Relaxed structures from a DFT study of interstitial H near the interface of SiO2 on Si(110)

They can include metastable forms and reference structures, such as a clean host or a free molecule. Learned potentials proposed many of the starting structures, and made any amorphous part.

A periodic cell (H13O146Si304, net moment 1 μB), relaxed in HSE06:
463
Lattice="10.8886 11.5491 0 -10.8886 11.5491 0 -0.1241 0.8352 31.0585" pbc="T T T"
Si 1.528 4.097 0.548
Si 1.529 15.644 0.549
Si -9.378 11.863 0.643
Si 1.511 11.863 0.643
Si 2.871 6.049 0.691
Si -2.929 6.086 0.656
Si 1.443 7.9 0.693
Si -8.158 9.867 0.737
Si 2.731 9.867 0.735
Si -2.958 13.715 0.656
Si 7.931 13.714 0.654
Si -2.927 17.635 0.653
Si 2.87 17.597 0.695
Si 1.443 19.448 0.695
Si -2.828 9.932 0.821
Si 8.062 9.931 0.821
Si 2.912 13.749 0.79
Si -7.977 13.75 0.792
Si -4.203 8.037 0.875
Si 6.687 8.036 0.874
Si -4.263 11.768 0.857
Si 6.627 11.767 0.855
Si -4.212 15.687 0.871
Si 6.677 15.686 0.872
Si 0.032 4.119 2.444
Si 0.032 15.668 2.445
Si 0.014 0.298 2.511
Si -1.379 2.202 2.452
Si -1.367 6.042 2.462
Si 0.014 11.847 2.51
Si -1.38 13.751 2.454
Si -1.367 17.59 2.461
Si -0.005 7.96 2.564
Si -1.345 9.909 2.628
Si -0.004 19.508 2.566
Si -1.343 21.458 2.628
Si 4.074 6.04 2.71
Si -6.89 9.883 2.719
Si 3.999 9.883 2.717
Si 4.075 17.589 2.712
Si -5.505 7.993 2.792
Si 5.384 7.993 2.79
Si -5.542 11.8 2.786
Si 5.348 11.8 2.784
Si -6.828 13.758 2.808
Si 4.061 13.758 2.807
Si -5.484 15.672 2.802
Si 5.405 15.671 2.802
Si 1.29 4.128 4.48
Si -2.696 6.043 4.466
Si 1.3 7.964 4.54
Si -9.591 11.831 4.518
Si 1.297 11.83 4.516
Si -2.7 13.746 4.462
Si 8.19 13.746 4.461
Si 1.29 15.677 4.482
Si -2.695 17.592 4.467
Si 1.301 19.512 4.542
Si 2.655 6.045 4.564
Si -4.055 7.97 4.609
Si 6.835 7.97 4.606
Si -8.252 9.896 4.597
Si -2.704 9.9 4.563
Si 2.637 9.896 4.594
Si 8.186 9.9 4.562
Si -4.064 11.82 4.589
Si 6.825 11.82 4.586
Si -8.252 13.756 4.628
Si 2.636 13.756 4.626
Si -4.046 15.672 4.611
Si 6.843 15.671 4.611
Si 2.656 17.593 4.566
Si -1.384 2.196 6.424
Si -0.036 4.126 6.428
Si -1.387 6.05 6.431
Si -1.385 13.745 6.425
Si -0.036 15.675 6.431
Si -1.387 17.599 6.434
Si -0.031 0.274 6.461
Si 4.061 6.044 6.461
Si -5.461 7.969 6.496
Si -0.031 7.968 6.476
Si 5.429 7.969 6.492
Si -6.828 9.897 6.478
Si -1.378 9.896 6.494
Si 4.061 9.898 6.474
Si -5.462 11.826 6.484
Si -0.032 11.823 6.459
Si 5.428 11.825 6.481
Si -6.827 13.753 6.497
Si 4.062 13.752 6.494
Si -5.455 15.673 6.493
Si 5.435 15.671 6.494
Si 4.062 17.591 6.463
Si -0.03 19.516 6.478
Si -1.377 21.445 6.493
Si 1.343 4.124 8.351
Si -2.755 6.05 8.357
Si 2.709 6.046 8.384
Si -4.116 7.972 8.422
Si 1.351 7.971 8.387
Si 6.775 7.971 8.417
Si -8.178 9.895 8.408
Si -2.757 9.895 8.399
Si 2.712 9.896 8.403
Si 8.136 9.894 8.399
Si -9.538 11.822 8.377
Si -4.113 11.822 8.405
Si 1.349 11.821 8.375
Si 6.778 11.821 8.401
Si -8.183 13.75 8.408
Si -2.754 13.748 8.352
Si 2.704 13.749 8.403
Si 8.138 13.746 8.351
Si -4.11 15.673 8.409
Si 1.341 15.672 8.356
Si 6.781 15.671 8.41
Si -2.753 17.599 8.362
Si 2.709 17.593 8.386
Si 1.352 19.518 8.389
Si -1.379 2.195 10.266
Si -0.026 4.126 10.27
Si 4.064 6.049 10.31
Si -1.383 6.054 10.27
Si -5.468 7.972 10.35
Si -0.015 7.973 10.308
Si 5.427 7.971 10.345
Si -6.829 9.894 10.341
Si -1.378 9.893 10.304
Si 4.064 9.894 10.334
Si -10.907 11.818 10.295
Si -5.471 11.819 10.324
Si -0.027 11.822 10.289
Si 5.421 11.819 10.319
Si -6.829 13.747 10.328
Si -1.384 13.748 10.267
Si 4.061 13.745 10.32
Si -5.468 15.672 10.326
Si -0.025 15.676 10.278
Si 5.42 15.671 10.325
Si -1.383 17.603 10.28
Si 4.062 17.596 10.312
Si -0.01 19.518 10.313
Si -1.371 21.439 10.303
Si 1.331 4.131 12.196
Si -2.738 6.053 12.194
Si 2.697 6.051 12.219
Si 1.337 7.976 12.245
Si -2.729 9.892 12.229
Si 2.688 9.906 12.248
Si 8.171 9.888 12.227
Si -9.556 11.811 12.229
Si -4.095 11.809 12.228
Si 1.325 11.818 12.217
Si 6.806 11.801 12.216
Si -8.211 13.744 12.227
Si -2.744 13.742 12.191
Si 2.681 13.743 12.219
Si 8.148 13.74 12.187
Si -4.093 15.676 12.229
Si 1.333 15.678 12.207
Si 6.797 15.673 12.227
Si -2.729 17.599 12.215
Si 2.698 17.599 12.225
Si -4.1 7.98 12.271
Si 6.796 7.979 12.265
Si -8.191 9.895 12.268
Si 1.335 19.521 12.256
Si -1.361 2.189 14.084
Si -0.023 4.122 14.115
Si -1.384 6.058 14.109
Si 4.085 6.076 14.117
Si -5.468 11.821 14.137
Si -0.02 11.808 14.149
Si 5.439 11.808 14.123
Si -6.816 13.733 14.113
Si -1.359 13.736 14.086
Si 4.103 13.716 14.084
Si -5.481 15.665 14.128
Si -0.009 15.659 14.14
Si 5.418 15.661 14.133
Si -1.378 17.594 14.143
Si 4.085 17.613 14.126
Si -5.471 7.992 14.203
Si -0.015 7.971 14.18
Si 5.394 8.019 14.168
Si -6.848 9.902 14.215
Si -1.386 9.884 14.162
Si 4.025 9.915 14.189
Si -0.022 19.518 14.19
Si -1.387 21.436 14.17
Si -0.018 23.361 14.157
Si 1.468 4.103 15.94
Si 1.528 15.59 15.933
Si -2.894 17.637 15.948
Si -2.815 6.056 15.97
Si 2.724 6.06 16.018
Si -2.812 9.905 16.041
Si 8.078 9.901 16.05
Si -4.104 11.855 16.045
Si 6.792 11.852 16.041
Si 2.827 13.666 16.023
Si 8.215 13.75 16.01
Si -2.682 13.754 16.007
Si -4.112 15.643 16.029
Si 6.793 15.642 16.033
Si 2.718 17.595 16.023
Si 1.305 7.957 16.144
Si -9.551 11.847 16.09
Si 1.346 11.831 16.074
Si -8.105 13.714 16.058
Si 1.3 19.496 16.148
Si -4.186 7.987 16.187
Si 6.655 8.015 16.157
Si -8.222 9.886 16.161
Si 2.677 9.883 16.152
H -0.476 16.897 17.389
Si 0.179 4.209 17.836
Si -1.386 5.945 17.786
Si 0.247 15.636 17.835
Si -1.244 2.351 17.903
Si -1.468 9.968 17.939
Si -1.261 13.841 17.906
Si -1.465 21.561 17.949
Si 4.04 5.974 17.957
Si -0.212 7.966 17.988
Si -5.43 11.79 17.989
Si -0.027 11.812 18
Si 5.465 11.787 17.985
Si -6.75 13.733 18.001
Si 4.141 13.721 17.982
Si -5.409 15.659 17.989
Si 5.469 15.653 17.986
Si 4.038 17.521 17.954
Si -1.952 18.045 17.987
Si -0.214 19.573 17.995
Si -0.038 23.404 18.018
Si 5.27 7.941 18.147
Si -6.907 9.975 18.148
Si 3.985 9.975 18.145
Si -5.613 7.936 18.156
O -2.293 5.514 19.102
H 3.211 13.738 19.149
O -2.285 14.2 19.146
O 8.606 14.316 19.116
O -2.074 16.889 19.144
H -7.655 13.743 19.187
O 0.995 4.347 19.276
O 3.114 5.905 19.31
O -2.334 10.121 19.338
O -4.467 11.689 19.32
O 6.426 11.695 19.316
O -4.44 15.702 19.332
O 0.969 15.913 19.283
O 3.103 17.452 19.303
O 8.565 10.139 19.354
O -10.029 11.629 19.381
O 0.859 11.622 19.374
O 6.381 15.676 19.365
O -7.768 10.302 19.528
O 3.123 10.307 19.524
O -4.817 7.667 19.591
O 6.055 7.67 19.591
Si -2.925 4.141 19.688
Si -2.875 15.6 19.706
Si 1.904 5.327 20.196
Si -3.451 10.847 20.245
Si 7.436 10.856 20.249
Si 1.897 16.886 20.198
Si 0.285 7.927 20.27
Si -9.131 10.679 20.337
Si 1.759 10.674 20.333
Si 0.275 19.488 20.278
O 1.055 9.278 20.72
O 1.054 20.832 20.731
O 1.054 6.578 20.756
O 1.05 18.139 20.755
H -1.033 7.939 20.929
H -1.04 19.495 20.941
Si -4.777 8.181 21.117
Si 6.099 8.189 21.114
O -4.205 9.69 21.084
O 6.677 9.697 21.081
O -2.596 4.131 21.243
O -2.816 11.891 21.299
O 8.068 11.902 21.303
O -2.598 15.594 21.27
O 2.475 4.512 21.455
O 2.468 16.065 21.453
O -8.955 11.468 21.724
O 1.928 11.466 21.72
O -6.254 8.232 21.793
O 4.625 8.24 21.794
O -3.91 7.202 22.091
O -3.922 18.752 22.082
O -5.964 15.508 22.348
O 4.921 15.509 22.345
O -7.833 13.652 22.363
O 3.048 13.654 22.354
Si -7.559 15.233 22.517
Si 3.325 15.235 22.514
Si -2.177 4.594 22.709
Si -2.178 16.122 22.718
O -1.712 6.151 22.795
Si -3.206 12.373 22.791
Si 7.681 12.374 22.798
O -4.308 13.544 22.794
O 6.586 13.551 22.801
O -1.731 17.685 22.764
Si -8.836 12.525 22.936
Si 2.051 12.523 22.932
O -0.953 3.704 23.24
Si -2.792 7.26 23.281
O -0.941 15.262 23.266
Si -2.799 18.8 23.268
O 0.676 1.676 23.421
Si -6.439 8.343 23.397
Si 4.447 8.342 23.4
O -2.471 8.851 23.448
O 0.676 13.221 23.424
Si -4.83 14.95 23.374
Si 6.059 14.959 23.371
O -2.473 20.391 23.439
O -3.549 4.38 23.563
O -3.88 11.146 23.562
O 7.007 11.142 23.56
O -1.885 12.824 23.572
O 9.005 12.816 23.582
O -3.548 15.918 23.575
O -7.667 9.3 23.766
O 3.219 9.298 23.773
Si -0.703 2.282 23.972
O 2.92 4.051 24.049
O 4.097 6.873 24.001
O -5.058 8.904 24.042
O 5.83 8.9 24.042
Si -0.7 13.828 23.979
O 2.918 15.599 24.046
O 4.098 18.424 24.001
Si -3.656 9.701 24.196
Si 7.235 9.695 24.191
O -8.225 11.782 24.241
O 2.667 11.782 24.236
H 0.39 9.194 24.635
O 0.796 10.06 24.626
H 0.391 20.739 24.638
O 0.796 21.605 24.624
O -3.052 6.838 24.843
Si -8.498 10.271 24.758
Si 2.39 10.274 24.76
O -5.566 14.819 24.819
O 5.326 14.83 24.818
O -3.045 18.375 24.832
Si -7.009 15.347 25.337
Si 3.879 15.349 25.335
Si 3.595 6.7 25.534
Si 3.595 18.251 25.534
O -0.777 2.536 25.578
O 1.993 6.958 25.645
O -0.779 14.07 25.586
O 1.994 18.512 25.645
O -3.281 9.925 25.749
O 7.614 9.918 25.743
O -0.602 7.15 25.941
O -0.602 18.695 25.938
O -1.824 4.879 26.14
O 3.991 5.233 26.085
Si -2.082 6.472 26.09
O -1.82 16.422 26.14
O 3.986 16.783 26.084
Si -2.08 18.015 26.085
O -8.006 10.032 26.288
O 2.883 10.037 26.29
H -4.202 12.256 26.276
H 6.699 12.251 26.268
O -7.642 14.235 26.305
O 3.249 14.234 26.302
O -6.529 7.841 26.371
O 4.356 7.841 26.37
Si 0.806 7.032 26.736
Si 0.806 18.58 26.735
Si -1.423 3.439 26.754
Si -4.102 10.887 26.778
Si 6.793 10.882 26.77
Si -1.422 14.982 26.758
O -5.561 10.264 26.966
O 5.331 10.263 26.953
Si -6.806 9.275 27.066
Si 4.084 9.278 27.063
O -2.764 7.033 27.439
O -2.75 14.348 27.444
O 8.139 14.351 27.44
O -2.766 18.577 27.432
O -9.502 12.844 27.608
O 1.389 12.844 27.607
O 0.893 5.759 27.695
O 1.016 8.301 27.697
Si -8.232 13.827 27.738
Si 2.66 13.826 27.736
O 0.895 17.305 27.691
O 1.014 19.847 27.699
O -0.398 3.589 27.999
O -0.396 15.136 28.002
O -3.385 10.871 28.223
O 7.504 10.865 28.219
O -1.004 12.018 28.381
O 9.883 12.015 28.38
O 2.185 3.624 28.506
O -1.189 9.422 28.531
O 2.188 15.173 28.504
O -1.189 20.967 28.532
Si 0.807 4.458 28.619
O -7.018 8.898 28.629
O 3.876 8.904 28.627
O -7.127 13.044 28.626
O 3.764 13.043 28.623
Si 0.809 16.006 28.618
O -3.507 4.955 28.734
O -3.509 16.503 28.734
Si -3.477 6.551 28.799
Si -10.33 12.109 28.779
Si 0.56 12.111 28.778
Si -3.429 14.908 28.804
Si 7.461 14.909 28.802
Si -3.477 18.099 28.795
O -4.986 7.135 28.879
Si 0.372 9.174 28.875
O 1.129 10.604 28.945
Si -1.947 10.802 28.901
Si 8.941 10.799 28.9
O -4.949 14.394 28.89
O 5.941 14.395 28.888
O -4.985 18.684 28.876
Si 0.372 20.721 28.876
O 1.128 22.151 28.945
Si -6.131 7.993 29.642
Si 4.76 7.995 29.639
Si -6.08 13.61 29.715
Si 4.81 13.609 29.713
O -2.605 6.986 30.106
O -2.581 14.475 30.126
O 8.308 14.475 30.124
O -2.605 18.535 30.102
O 0.573 4.854 30.168
O -10.199 12.861 30.206
O 0.692 12.864 30.205
O 0.577 16.404 30.167
O 0.495 8.502 30.334
O 0.496 20.05 30.336
O 3.753 7.008 30.438
O 3.754 18.554 30.442
O -2.061 10.883 30.503
O 8.826 10.882 30.501
O -5.365 12.447 30.576
O 5.526 12.447 30.573
O -5.374 8.985 30.662
O 5.517 8.986 30.66
H -7.341 10.704 30.654
H 3.549 10.705 30.653
O -6.89 14.579 30.722
O 3.999 14.577 30.72
H -5.299 16.575 30.802
H 5.59 16.575 30.802
